Relaxed surfaces of Ni2O3 (R-3c)

Miller indices refer to the conventional cell with roughly a = 5.0 Å, c = 13.4 Å. A slab's termination, or an adsorbate's site, needn't be the most stable one. Unless it was free, the lattice is the bulk crystal's, which may come from another functional.

A (01-12) slab (12 Ni and 18 O atoms, net moment 2.7 μB), relaxed in RPBE:
30
Lattice="4.94 0 0 0 5.3074 0 0 0 23.3888" pbc="T T F"
O 3.236 1.117 7.051
O 4.174 3.771 7.051
Ni 4.869 1.984 7.391
Ni 2.541 4.637 7.391
O 0.968 0.428 7.959
O 1.502 3.081 7.959
Ni 2.475 1.559 8.754
Ni 4.935 4.213 8.754
O 4.175 2.457 9.247
O 3.235 5.111 9.247
O 1.701 1.561 10.553
O 0.769 4.214 10.553
Ni 0 2.422 11.001
Ni 2.47 5.076 11.001
O 3.962 0.887 11.694
O 3.448 3.54 11.694
Ni 2.47 2.005 12.388
Ni 0 4.659 12.388
O 1.701 0.213 12.836
O 0.769 2.866 12.836
O 3.235 1.97 14.142
O 4.175 4.624 14.142
Ni 2.475 0.214 14.634
Ni 4.935 2.868 14.634
O 0.968 1.346 15.43
O 1.502 3.999 15.43
Ni 2.541 2.443 15.998
Ni 4.869 5.097 15.998
O 3.236 0.656 16.337
O 4.174 3.31 16.337

A (01-12) slab with CO2H added as an adsorbate (1 C, 1 H, 24 Ni and 38 O atoms, net moment 6.7 μB), relaxed in RPBE with the first 32 atoms held:
64
Lattice="4.94 5.3074 0 -4.94 5.3074 0 0 0 23.3888" pbc="T T F"
O -0.766 3.771 5.801
O -1.704 6.425 5.801
O 3.236 6.425 5.801
O -0.766 9.078 5.801
Ni -0.071 1.984 6.141
Ni -2.399 4.637 6.141
Ni 2.541 4.637 6.141
Ni -0.071 7.291 6.141
O 1.502 3.081 6.709
O -3.972 5.735 6.709
O 0.968 5.735 6.709
O 1.502 8.389 6.709
Ni -0.005 4.213 7.504
Ni -2.465 6.867 7.504
Ni 2.475 6.867 7.504
Ni -0.005 9.52 7.504
O -0.765 2.457 7.997
O -1.705 5.111 7.997
O 3.235 5.111 7.997
O -0.765 7.764 7.997
O 0.769 4.214 9.303
O -3.239 6.868 9.303
O 1.701 6.868 9.303
O 0.769 9.522 9.303
Ni 0 2.422 9.751
Ni -2.47 5.076 9.751
Ni 2.47 5.076 9.751
Ni 0 7.729 9.751
O -1.492 3.54 10.444
O -0.978 6.194 10.444
O 3.962 6.194 10.444
O -1.492 8.848 10.444
Ni 2.468 7.316 11.134
Ni -0.005 9.956 11.118
Ni -0.001 4.653 11.152
Ni -2.461 7.314 11.171
O -3.254 5.507 11.516
O 0.768 2.864 11.586
O 1.694 5.512 11.571
O 0.765 8.171 11.593
O -1.695 1.963 12.88
O 4.193 4.61 12.873
O -0.747 4.613 12.953
O -1.677 7.244 12.997
Ni -2.47 5.455 13.318
Ni -0.004 2.846 13.382
Ni 2.475 5.498 13.353
Ni -0.004 8.178 13.41
O 1.517 3.95 14.096
O 1.003 1.311 14.188
O -3.433 3.984 14.194
O 0.975 6.671 14.176
Ni 2.533 7.698 14.733
Ni -0.062 10.417 14.745
Ni -0.025 5.037 14.836
Ni -2.44 7.833 14.822
O -0.781 3.221 15.085
O 3.226 5.936 15.068
O -0.774 8.69 15.108
O -1.634 6.223 15.769
O 0.119 5.526 16.95
C -0.933 6.199 16.866
O -1.427 6.916 17.902
H -0.792 6.815 18.635

A (01-12) slab (24 Ni and 36 O atoms, net moment 5.1 μB), relaxed in RPBE with the first 32 atoms held:
60
Lattice="4.94 5.3074 0 -4.94 5.3074 0 0 0 23.3888" pbc="T T F"
O -0.766 3.771 5.801
O -1.704 6.425 5.801
O 3.236 6.425 5.801
O -0.766 9.078 5.801
Ni -0.071 1.984 6.141
Ni -2.399 4.637 6.141
Ni 2.541 4.637 6.141
Ni -0.071 7.291 6.141
O 1.502 3.081 6.709
O -3.972 5.735 6.709
O 0.968 5.735 6.709
O 1.502 8.389 6.709
Ni -0.005 4.213 7.504
Ni -2.465 6.867 7.504
Ni 2.475 6.867 7.504
Ni -0.005 9.52 7.504
O -0.765 2.457 7.997
O -1.705 5.111 7.997
O 3.235 5.111 7.997
O -0.765 7.764 7.997
O 0.769 4.214 9.303
O -3.239 6.868 9.303
O 1.701 6.868 9.303
O 0.769 9.522 9.303
Ni 0 2.422 9.751
Ni -2.47 5.076 9.751
Ni 2.47 5.076 9.751
Ni 0 7.729 9.751
O -1.492 3.54 10.444
O -0.978 6.194 10.444
O 3.962 6.194 10.444
O -1.492 8.848 10.444
Ni 0.001 4.66 11.138
Ni -2.471 7.313 11.137
Ni 2.47 7.314 11.137
Ni 0 9.968 11.138
O 0.769 2.867 11.586
O -3.239 5.521 11.587
O 1.701 5.522 11.587
O 0.769 8.175 11.585
O -1.707 1.971 12.891
O -0.764 4.628 12.892
O 4.174 4.63 12.893
O -1.706 7.278 12.891
Ni -0.005 2.871 13.383
Ni -2.464 5.525 13.385
Ni 2.476 5.527 13.387
Ni -0.003 8.177 13.382
O 0.974 1.347 14.179
O -3.434 4.003 14.18
O 1.507 4.004 14.181
O 0.974 6.653 14.18
Ni -0.066 5.098 14.748
Ni -2.396 7.754 14.748
Ni 2.544 7.754 14.749
Ni -0.066 10.406 14.748
O -0.763 3.313 15.087
O -1.699 5.967 15.086
O 3.242 5.967 15.088
O -0.762 8.619 15.086

A (01-12) slab with CO2H added as an adsorbate (1 C, 1 H, 24 Ni and 38 O atoms, net moment 0.9 μB), relaxed in RPBE with the first 32 atoms held:
64
Lattice="4.94 5.3074 0 -4.94 5.3074 0 0 0 23.3888" pbc="T T F"
O -0.766 3.771 5.801
O -1.704 6.425 5.801
O 3.236 6.425 5.801
O -0.766 9.078 5.801
Ni -0.071 1.984 6.141
Ni -2.399 4.637 6.141
Ni 2.541 4.637 6.141
Ni -0.071 7.291 6.141
O 1.502 3.081 6.709
O -3.972 5.735 6.709
O 0.968 5.735 6.709
O 1.502 8.389 6.709
Ni -0.005 4.213 7.504
Ni -2.465 6.867 7.504
Ni 2.475 6.867 7.504
Ni -0.005 9.52 7.504
O -0.765 2.457 7.997
O -1.705 5.111 7.997
O 3.235 5.111 7.997
O -0.765 7.764 7.997
O 0.769 4.214 9.303
O -3.239 6.868 9.303
O 1.701 6.868 9.303
O 0.769 9.522 9.303
Ni 0 2.422 9.751
Ni -2.47 5.076 9.751
Ni 2.47 5.076 9.751
Ni 0 7.729 9.751
O -1.492 3.54 10.444
O -0.978 6.194 10.444
O 3.962 6.194 10.444
O -1.492 8.848 10.444
Ni 2.473 7.31 11.116
Ni 0.004 9.964 11.133
Ni 0.003 4.674 11.156
Ni -2.465 7.304 11.156
O 0.772 2.854 11.566
O -3.229 5.521 11.594
O 1.708 5.522 11.562
O 0.772 8.161 11.57
O -1.696 1.944 12.85
O 4.174 4.602 12.871
O -1.727 7.271 12.948
O -0.753 4.65 12.964
Ni 0 2.807 13.333
Ni 2.478 5.497 13.338
Ni -2.45 5.521 13.413
Ni 0.003 8.154 13.368
O 1.496 3.963 14.062
O 0.995 6.622 14.131
O 0.975 1.274 14.162
O -3.414 3.96 14.156
Ni 2.536 7.69 14.717
Ni -0.045 10.371 14.732
Ni -0.021 4.978 14.773
Ni -2.427 7.785 14.835
O -0.764 3.17 15.024
O 3.24 5.908 15.038
O -1.677 5.878 15.092
O -0.716 8.617 15.059
O 0.619 4.932 16.618
O 1.907 2.981 16.704
C 1.302 3.994 17.159
H 1.363 4.106 18.264

A (01-12) slab with H added as an adsorbate (1 H, 24 Ni and 36 O atoms, net moment 6.3 μB), relaxed in RPBE with the first 32 atoms held:
61
Lattice="4.94 5.3074 0 -4.94 5.3074 0 0 0 23.3888" pbc="T T F"
O -0.766 3.771 5.801
O -1.704 6.425 5.801
O 3.236 6.425 5.801
O -0.766 9.078 5.801
Ni -0.071 1.984 6.141
Ni -2.399 4.637 6.141
Ni 2.541 4.637 6.141
Ni -0.071 7.291 6.141
O 1.502 3.081 6.709
O -3.972 5.735 6.709
O 0.968 5.735 6.709
O 1.502 8.389 6.709
Ni -0.005 4.213 7.504
Ni -2.465 6.867 7.504
Ni 2.475 6.867 7.504
Ni -0.005 9.52 7.504
O -0.765 2.457 7.997
O -1.705 5.111 7.997
O 3.235 5.111 7.997
O -0.765 7.764 7.997
O 0.769 4.214 9.303
O -3.239 6.868 9.303
O 1.701 6.868 9.303
O 0.769 9.522 9.303
Ni 0 2.422 9.751
Ni -2.47 5.076 9.751
Ni 2.47 5.076 9.751
Ni 0 7.729 9.751
O -1.492 3.54 10.444
O -0.978 6.194 10.444
O 3.962 6.194 10.444
O -1.492 8.848 10.444
Ni -2.466 7.306 11.124
Ni 2.468 7.308 11.148
Ni 0 9.969 11.139
Ni -0.006 4.659 11.16
O 0.778 2.855 11.525
O -3.236 5.52 11.596
O 1.7 5.51 11.593
O 0.767 8.172 11.578
O -1.717 1.95 12.931
O 4.167 4.62 12.894
O -1.72 7.27 12.88
O -0.792 4.613 12.958
Ni -0.014 2.817 13.342
Ni -2.466 5.523 13.411
Ni 2.474 5.502 13.393
Ni -0.013 8.163 13.368
O 0.965 6.636 14.135
O 0.967 1.328 14.21
O -3.445 3.995 14.185
O 1.488 3.976 14.198
Ni -0.047 5.136 14.779
Ni 2.5 7.698 14.779
Ni -2.398 7.753 14.752
Ni -0.066 10.366 14.753
O 3.237 5.924 15.117
O -1.697 6.013 15.107
O -0.761 8.599 15.09
O -0.921 3.426 15.473
H -0.318 2.855 15.979

A (01-12) slab with O added as an adsorbate (24 Ni and 37 O atoms, net moment 5.4 μB), relaxed in RPBE with the first 32 atoms held:
61
Lattice="4.94 5.3074 0 -4.94 5.3074 0 0 0 23.3888" pbc="T T F"
O -0.766 3.771 5.801
O -1.704 6.425 5.801
O 3.236 6.425 5.801
O -0.766 9.078 5.801
Ni -0.071 1.984 6.141
Ni -2.399 4.637 6.141
Ni 2.541 4.637 6.141
Ni -0.071 7.291 6.141
O 1.502 3.081 6.709
O -3.972 5.735 6.709
O 0.968 5.735 6.709
O 1.502 8.389 6.709
Ni -0.005 4.213 7.504
Ni -2.465 6.867 7.504
Ni 2.475 6.867 7.504
Ni -0.005 9.52 7.504
O -0.765 2.457 7.997
O -1.705 5.111 7.997
O 3.235 5.111 7.997
O -0.765 7.764 7.997
O 0.769 4.214 9.303
O -3.239 6.868 9.303
O 1.701 6.868 9.303
O 0.769 9.522 9.303
Ni 0 2.422 9.751
Ni -2.47 5.076 9.751
Ni 2.47 5.076 9.751
Ni 0 7.729 9.751
O -1.492 3.54 10.444
O -0.978 6.194 10.444
O 3.962 6.194 10.444
O -1.492 8.848 10.444
Ni -0.003 4.659 11.13
Ni -2.461 7.31 11.15
Ni 2.469 7.307 11.132
Ni -0.003 9.967 11.135
O 0.778 2.856 11.57
O -3.237 5.535 11.586
O 1.697 5.516 11.575
O 0.759 8.165 11.575
O -1.704 1.96 12.877
O -0.769 4.633 12.87
O 4.162 4.619 12.872
O -1.741 7.291 12.923
Ni 0.02 2.844 13.359
Ni 2.469 5.517 13.366
Ni -2.455 5.555 13.39
Ni -0.023 8.156 13.368
O -3.415 3.99 14.141
O 1.484 4.011 14.143
O 0.966 1.289 14.162
O 0.976 6.639 14.165
Ni -0.048 5.053 14.726
Ni 2.551 7.738 14.733
Ni -0.041 10.385 14.723
O -0.746 3.275 15.056
O -1.658 5.871 15.067
O 3.249 5.939 15.057
Ni -2.439 7.776 15.11
O -0.684 8.64 15.07
O 1.988 2.626 16.718

A (01-12) slab with O added as an adsorbate (24 Ni and 37 O atoms, net moment 5.4 μB), relaxed in RPBE with the first 32 atoms held:
61
Lattice="4.94 5.3074 0 -4.94 5.3074 0 0 0 23.3888" pbc="T T F"
O -0.766 3.771 5.801
O -1.704 6.425 5.801
O 3.236 6.425 5.801
O -0.766 9.078 5.801
Ni -0.071 1.984 6.141
Ni -2.399 4.637 6.141
Ni 2.541 4.637 6.141
Ni -0.071 7.291 6.141
O 1.502 3.081 6.709
O -3.972 5.735 6.709
O 0.968 5.735 6.709
O 1.502 8.389 6.709
Ni -0.005 4.213 7.504
Ni -2.465 6.867 7.504
Ni 2.475 6.867 7.504
Ni -0.005 9.52 7.504
O -0.765 2.457 7.997
O -1.705 5.111 7.997
O 3.235 5.111 7.997
O -0.765 7.764 7.997
O 0.769 4.214 9.303
O -3.239 6.868 9.303
O 1.701 6.868 9.303
O 0.769 9.522 9.303
Ni 0 2.422 9.751
Ni -2.47 5.076 9.751
Ni 2.47 5.076 9.751
Ni 0 7.729 9.751
O -1.492 3.54 10.444
O -0.978 6.194 10.444
O 3.962 6.194 10.444
O -1.492 8.848 10.444
Ni -2.472 7.308 11.123
Ni 2.476 7.31 11.146
Ni 0.008 9.97 11.128
Ni -0.018 4.652 11.179
O 0.765 2.862 11.545
O -3.229 5.514 11.591
O 1.693 5.502 11.566
O 0.775 8.178 11.565
O -1.702 1.945 12.923
O 4.175 4.61 12.874
O -1.728 7.278 12.87
O -0.785 4.61 13.029
Ni 2.452 5.471 13.337
Ni -0.015 8.181 13.343
Ni -0.015 2.823 13.394
Ni -2.459 5.525 13.426
O 0.942 6.666 14.039
O 0.975 1.3 14.16
O -3.425 3.988 14.217
O 1.439 3.981 14.202
Ni -2.422 7.788 14.745
Ni -0.081 10.362 14.746
Ni 2.467 7.605 14.787
Ni -0.024 5.286 14.869
O 3.151 5.831 15.06
O -1.718 6.097 15.12
O -0.768 8.605 15.069
O -0.814 2.823 15.45
O -0.722 4.043 16.035

A (01-12) slab with C added as an adsorbate (1 C, 24 Ni and 36 O atoms, net moment 7 μB), relaxed in RPBE with the first 32 atoms held:
61
Lattice="4.94 5.3074 0 -4.94 5.3074 0 0 0 23.3888" pbc="T T F"
O -0.766 3.771 5.801
O -1.704 6.425 5.801
O 3.236 6.425 5.801
O -0.766 9.078 5.801
Ni -0.071 1.984 6.141
Ni -2.399 4.637 6.141
Ni 2.541 4.637 6.141
Ni -0.071 7.291 6.141
O 1.502 3.081 6.709
O -3.972 5.735 6.709
O 0.968 5.735 6.709
O 1.502 8.389 6.709
Ni -0.005 4.213 7.504
Ni -2.465 6.867 7.504
Ni 2.475 6.867 7.504
Ni -0.005 9.52 7.504
O -0.765 2.457 7.997
O -1.705 5.111 7.997
O 3.235 5.111 7.997
O -0.765 7.764 7.997
O 0.769 4.214 9.303
O -3.239 6.868 9.303
O 1.701 6.868 9.303
O 0.769 9.522 9.303
Ni 0 2.422 9.751
Ni -2.47 5.076 9.751
Ni 2.47 5.076 9.751
Ni 0 7.729 9.751
O -1.492 3.54 10.444
O -0.978 6.194 10.444
O 3.962 6.194 10.444
O -1.492 8.848 10.444
Ni -0.002 4.661 11.131
Ni -2.468 7.289 11.129
Ni -0.016 9.953 11.145
Ni 2.48 7.314 11.184
O 0.804 2.837 11.499
O 1.696 5.502 11.512
O -3.262 5.51 11.633
O 0.76 8.179 11.578
O 4.206 4.634 12.91
O -1.799 7.237 12.929
O -0.718 4.578 12.964
O -1.606 1.918 13.073
Ni 0.075 2.861 13.267
Ni 2.537 5.426 13.301
Ni -2.429 5.489 13.414
Ni -0.004 8.167 13.352
O 1.049 6.592 14.032
O 1.544 3.921 14.205
O -3.414 4.044 14.237
Ni 0.012 5.153 14.719
Ni -2.359 7.716 14.829
Ni 2.413 7.721 14.807
O -1.648 5.939 15.089
O -0.646 8.482 15.118
Ni 0.132 10.124 15.256
O 0.837 1.363 15.729
O -0.817 2.964 15.837
C -0.403 1.747 15.883
O 3.68 6.061 15.958

A (01-12) slab with CH3 added as an adsorbate (1 C, 3 H, 24 Ni and 36 O atoms, net moment 6.3 μB), relaxed in RPBE with the first 32 atoms held:
64
Lattice="4.94 5.3074 0 -4.94 5.3074 0 0 0 23.3888" pbc="T T F"
O -0.766 3.771 5.801
O -1.704 6.425 5.801
O 3.236 6.425 5.801
O -0.766 9.078 5.801
Ni -0.071 1.984 6.141
Ni -2.399 4.637 6.141
Ni 2.541 4.637 6.141
Ni -0.071 7.291 6.141
O 1.502 3.081 6.709
O -3.972 5.735 6.709
O 0.968 5.735 6.709
O 1.502 8.389 6.709
Ni -0.005 4.213 7.504
Ni -2.465 6.867 7.504
Ni 2.475 6.867 7.504
Ni -0.005 9.52 7.504
O -0.765 2.457 7.997
O -1.705 5.111 7.997
O 3.235 5.111 7.997
O -0.765 7.764 7.997
O 0.769 4.214 9.303
O -3.239 6.868 9.303
O 1.701 6.868 9.303
O 0.769 9.522 9.303
Ni 0 2.422 9.751
Ni -2.47 5.076 9.751
Ni 2.47 5.076 9.751
Ni 0 7.729 9.751
O -1.492 3.54 10.444
O -0.978 6.194 10.444
O 3.962 6.194 10.444
O -1.492 8.848 10.444
Ni 0.001 4.656 11.15
Ni 2.47 7.316 11.137
Ni -0.004 9.96 11.123
Ni -2.462 7.31 11.163
O -3.245 5.508 11.524
O 0.772 2.857 11.591
O 1.704 5.521 11.578
O 0.767 8.173 11.595
O -1.692 1.967 12.891
O -0.759 4.607 12.936
O 4.19 4.615 12.88
O -1.669 7.253 12.964
Ni 0 2.853 13.388
Ni -2.472 5.458 13.351
Ni 2.489 5.512 13.366
Ni 0.001 8.175 13.412
O 1.512 3.982 14.123
O 0.985 1.327 14.185
O -3.445 3.97 14.195
O 0.983 6.651 14.186
Ni 2.545 7.718 14.748
Ni -0.066 10.411 14.747
Ni -0.022 5.058 14.773
Ni -2.41 7.8 14.763
O -0.755 3.275 15.111
O 3.238 5.952 15.093
O -0.768 8.672 15.115
O -1.584 6.08 15.467
C -1.986 5.763 16.809
H -3.067 5.945 16.936
H -1.788 4.703 17.025
H -1.432 6.39 17.528

A (01-12) slab (8 Ni and 12 O atoms, net moment 7.6 μB), relaxed in RPBE:
20
Lattice="4.94 0 0 0 5.3074 0 0 0 19.7808" pbc="T T F"
O 3.243 1.124 7.065
O 4.167 3.777 7.065
Ni 4.865 1.996 7.422
Ni 2.545 4.649 7.422
O 0.966 0.437 7.958
O 1.504 3.09 7.958
Ni 2.478 1.58 8.753
Ni 4.932 4.234 8.753
O 4.158 2.5 9.292
O 3.252 5.153 9.292
O 1.688 1.573 10.489
O 0.782 4.226 10.489
Ni 0.008 2.492 11.028
Ni 2.462 5.146 11.028
O 3.974 0.982 11.823
O 3.436 3.636 11.823
Ni 2.395 2.077 12.359
Ni 0.075 4.73 12.359
O 1.697 0.295 12.716
O 0.773 2.949 12.716

A (01-12) slab with H added as an adsorbate (1 H, 8 Ni and 12 O atoms, net moment 5.7 μB), relaxed in RPBE with the first 10 atoms held:
21
Lattice="4.94 0 0 0 5.3074 0 0 0 19.7808" pbc="T T F"
O 3.243 1.124 5.815
O 4.167 3.777 5.815
Ni 4.865 1.996 6.172
Ni 2.545 4.649 6.172
O 0.966 0.437 6.708
O 1.504 3.09 6.708
Ni 2.478 1.58 7.503
Ni 4.932 4.234 7.503
O 4.158 2.5 8.042
O 3.252 5.153 8.042
O 1.654 1.559 9.298
O 0.752 4.22 9.271
Ni 4.922 2.465 9.797
Ni 2.408 5.103 9.752
O 3.918 0.933 10.611
O 3.393 3.611 10.559
Ni 2.377 2.084 11.151
Ni 4.922 4.664 11.151
O 0.722 2.958 11.522
O 1.509 0.356 11.82
H 2.093 5.077 12.331

A (01-12) slab with OH added as an adsorbate (1 H, 8 Ni and 13 O atoms, net moment 4.1 μB), relaxed in RPBE with the first 10 atoms held:
22
Lattice="4.94 0 0 0 5.3074 0 0 0 19.7808" pbc="T T F"
O 3.243 1.124 5.815
O 4.167 3.777 5.815
Ni 4.865 1.996 6.172
Ni 2.545 4.649 6.172
O 0.966 0.437 6.708
O 1.504 3.09 6.708
Ni 2.478 1.58 7.503
Ni 4.932 4.234 7.503
O 4.158 2.5 8.042
O 3.252 5.153 8.042
O 1.683 1.569 9.235
O 0.76 4.243 9.3
Ni 0.014 2.478 9.768
Ni 2.48 5.12 9.767
O 3.977 0.944 10.515
O 3.458 3.577 10.54
Ni 2.423 2.031 11.109
Ni 0.083 4.689 11.171
O 1.735 0.237 11.446
O 0.802 2.874 11.445
O 4.495 4.89 12.907
H 0.381 5.003 13.416

A (01-12) slab with S added as an adsorbate (24 Ni, 36 O and 1 S atoms, net moment 6.1 μB), relaxed in RPBE with the first 32 atoms held:
61
Lattice="4.94 5.3074 0 -4.94 5.3074 0 0 0 23.3888" pbc="T T F"
O -0.766 3.771 5.801
O -1.704 6.425 5.801
O 3.236 6.425 5.801
O -0.766 9.078 5.801
Ni -0.071 1.984 6.141
Ni -2.399 4.637 6.141
Ni 2.541 4.637 6.141
Ni -0.071 7.291 6.141
O 1.502 3.081 6.709
O -3.972 5.735 6.709
O 0.968 5.735 6.709
O 1.502 8.389 6.709
Ni -0.005 4.213 7.504
Ni -2.465 6.867 7.504
Ni 2.475 6.867 7.504
Ni -0.005 9.52 7.504
O -0.765 2.457 7.997
O -1.705 5.111 7.997
O 3.235 5.111 7.997
O -0.765 7.764 7.997
O 0.769 4.214 9.303
O -3.239 6.868 9.303
O 1.701 6.868 9.303
O 0.769 9.522 9.303
Ni 0 2.422 9.751
Ni -2.47 5.076 9.751
Ni 2.47 5.076 9.751
Ni 0 7.729 9.751
O -1.492 3.54 10.444
O -0.978 6.194 10.444
O 3.962 6.194 10.444
O -1.492 8.848 10.444
Ni 0.005 4.65 11.129
Ni 2.464 7.316 11.136
Ni -0.001 9.96 11.118
Ni -2.462 7.31 11.171
O -3.257 5.512 11.525
O 0.776 2.855 11.581
O 1.69 5.507 11.563
O 0.76 8.172 11.591
O -1.714 1.963 12.888
O -0.751 4.61 12.893
O 4.206 4.62 12.872
O -1.691 7.253 13.001
Ni -2.439 5.482 13.347
Ni 0.012 2.861 13.376
Ni 2.463 5.491 13.353
Ni -0.022 8.192 13.406
O 1.555 3.943 14.068
O 1.011 1.326 14.217
O -3.433 4 14.196
O 0.885 6.651 14.169
Ni -0.212 5.132 14.728
Ni 2.509 7.728 14.728
Ni -0.073 10.434 14.754
Ni -2.461 7.866 14.876
O -0.799 3.32 15.055
O 3.215 5.965 15.073
O -0.78 8.694 15.1
O -2.079 6.722 16.41
S -0.857 5.767 16.644

A (01-12) slab with S added as an adsorbate (24 Ni, 36 O and 1 S atoms, net moment 6.7 μB), relaxed in RPBE with the first 32 atoms held:
61
Lattice="4.94 5.3074 0 -4.94 5.3074 0 0 0 23.3888" pbc="T T F"
O -0.766 3.771 5.801
O -1.704 6.425 5.801
O 3.236 6.425 5.801
O -0.766 9.078 5.801
Ni -0.071 1.984 6.141
Ni -2.399 4.637 6.141
Ni 2.541 4.637 6.141
Ni -0.071 7.291 6.141
O 1.502 3.081 6.709
O -3.972 5.735 6.709
O 0.968 5.735 6.709
O 1.502 8.389 6.709
Ni -0.005 4.213 7.504
Ni -2.465 6.867 7.504
Ni 2.475 6.867 7.504
Ni -0.005 9.52 7.504
O -0.765 2.457 7.997
O -1.705 5.111 7.997
O 3.235 5.111 7.997
O -0.765 7.764 7.997
O 0.769 4.214 9.303
O -3.239 6.868 9.303
O 1.701 6.868 9.303
O 0.769 9.522 9.303
Ni 0 2.422 9.751
Ni -2.47 5.076 9.751
Ni 2.47 5.076 9.751
Ni 0 7.729 9.751
O -1.492 3.54 10.444
O -0.978 6.194 10.444
O 3.962 6.194 10.444
O -1.492 8.848 10.444
Ni -2.484 7.323 11.139
Ni 0.002 9.942 11.126
Ni 0.001 4.662 11.156
Ni 2.48 7.315 11.151
O -3.26 5.501 11.5
O 0.753 2.866 11.584
O 1.72 5.526 11.586
O 0.794 8.169 11.631
O -1.707 2.009 12.937
O -1.752 7.294 12.932
O -0.644 9.9 12.916
O -0.77 4.632 12.961
Ni -2.458 5.52 13.252
Ni 0.008 2.852 13.388
Ni 2.51 5.519 13.359
Ni -0.018 8.139 13.414
O 1.514 3.996 14.092
O 1.001 1.297 14.175
O 0.981 6.721 14.247
Ni 0.022 5.059 14.798
Ni -2.418 7.807 14.754
Ni -0.045 10.412 14.847
Ni 2.616 7.676 14.898
O -0.668 3.224 15.134
O 3.234 5.896 15.077
O -0.758 8.647 15.103
O -3.218 4.169 15.346
O -1.538 6.06 15.651
S -2.509 5.083 16.473

A (01-12) slab with S added as an adsorbate (24 Ni, 36 O and 1 S atoms, net moment 4.6 μB), relaxed in RPBE with the first 32 atoms held:
61
Lattice="4.94 5.3074 0 -4.94 5.3074 0 0 0 23.3888" pbc="T T F"
O -0.766 3.771 5.801
O -1.704 6.425 5.801
O 3.236 6.425 5.801
O -0.766 9.078 5.801
Ni -0.071 1.984 6.141
Ni -2.399 4.637 6.141
Ni 2.541 4.637 6.141
Ni -0.071 7.291 6.141
O 1.502 3.081 6.709
O -3.972 5.735 6.709
O 0.968 5.735 6.709
O 1.502 8.389 6.709
Ni -0.005 4.213 7.504
Ni -2.465 6.867 7.504
Ni 2.475 6.867 7.504
Ni -0.005 9.52 7.504
O -0.765 2.457 7.997
O -1.705 5.111 7.997
O 3.235 5.111 7.997
O -0.765 7.764 7.997
O 0.769 4.214 9.303
O -3.239 6.868 9.303
O 1.701 6.868 9.303
O 0.769 9.522 9.303
Ni 0 2.422 9.751
Ni -2.47 5.076 9.751
Ni 2.47 5.076 9.751
Ni 0 7.729 9.751
O -1.492 3.54 10.444
O -0.978 6.194 10.444
O 3.962 6.194 10.444
O -1.492 8.848 10.444
Ni -2.468 7.315 11.142
Ni -0.016 9.95 11.116
Ni 0.001 4.647 11.171
Ni 2.467 7.315 11.164
O 0.778 2.845 11.529
O -3.272 5.509 11.504
O 1.697 5.508 11.602
O 0.757 8.162 11.566
O 4.189 4.577 12.86
O -1.664 1.947 12.974
O -0.818 4.558 13.011
O -1.693 7.241 12.988
Ni -2.504 5.473 13.306
Ni -0.019 2.804 13.387
Ni 2.491 5.456 13.385
Ni -0.003 8.158 13.387
O -3.415 3.947 14.061
O 1.388 3.948 14.145
O 0.985 1.301 14.231
O 0.949 6.641 14.165
Ni -0.085 5.139 14.727
Ni 2.574 7.688 14.719
Ni -2.414 7.841 14.762
Ni 0.049 10.339 14.82
O 3.311 5.881 15.101
O -0.718 8.606 15.115
O -1.749 5.614 15.938
O -2.552 3.291 16.536
S -2.892 4.774 16.597

A (01-12) slab with S added as an adsorbate (24 Ni, 36 O and 1 S atoms, net moment 5.7 μB), relaxed in RPBE with the first 32 atoms held:
61
Lattice="4.94 5.3074 0 -4.94 5.3074 0 0 0 23.3888" pbc="T T F"
O -0.766 3.771 5.801
O -1.704 6.425 5.801
O 3.236 6.425 5.801
O -0.766 9.078 5.801
Ni -0.071 1.984 6.141
Ni -2.399 4.637 6.141
Ni 2.541 4.637 6.141
Ni -0.071 7.291 6.141
O 1.502 3.081 6.709
O -3.972 5.735 6.709
O 0.968 5.735 6.709
O 1.502 8.389 6.709
Ni -0.005 4.213 7.504
Ni -2.465 6.867 7.504
Ni 2.475 6.867 7.504
Ni -0.005 9.52 7.504
O -0.765 2.457 7.997
O -1.705 5.111 7.997
O 3.235 5.111 7.997
O -0.765 7.764 7.997
O 0.769 4.214 9.303
O -3.239 6.868 9.303
O 1.701 6.868 9.303
O 0.769 9.522 9.303
Ni 0 2.422 9.751
Ni -2.47 5.076 9.751
Ni 2.47 5.076 9.751
Ni 0 7.729 9.751
O -1.492 3.54 10.444
O -0.978 6.194 10.444
O 3.962 6.194 10.444
O -1.492 8.848 10.444
Ni 2.461 7.307 11.113
Ni -0.003 9.947 11.14
Ni -0.006 4.658 11.153
Ni -2.47 7.317 11.165
O -3.263 5.501 11.527
O 0.784 8.155 11.525
O 0.756 2.872 11.597
O 1.683 5.521 11.582
O -1.765 1.951 12.883
O -0.788 4.603 12.957
O 4.195 4.555 12.958
O -1.593 7.24 13.011
Ni -2.5 5.382 13.313
Ni -0.052 2.845 13.383
Ni 2.431 5.544 13.395
Ni 0.008 8.159 13.424
O 0.996 1.328 14.13
O 1.473 4.094 14.185
O -3.515 3.935 14.263
O 0.879 6.708 14.288
Ni -2.494 7.854 14.507
Ni -0.083 10.512 14.717
Ni -0.099 5.053 14.841
Ni 2.487 7.709 14.796
O -0.806 3.239 15.099
O 3.204 5.969 15.107
O -1.261 5.946 16.274
S -1.717 7.376 16.55
O -0.644 8.347 16.868
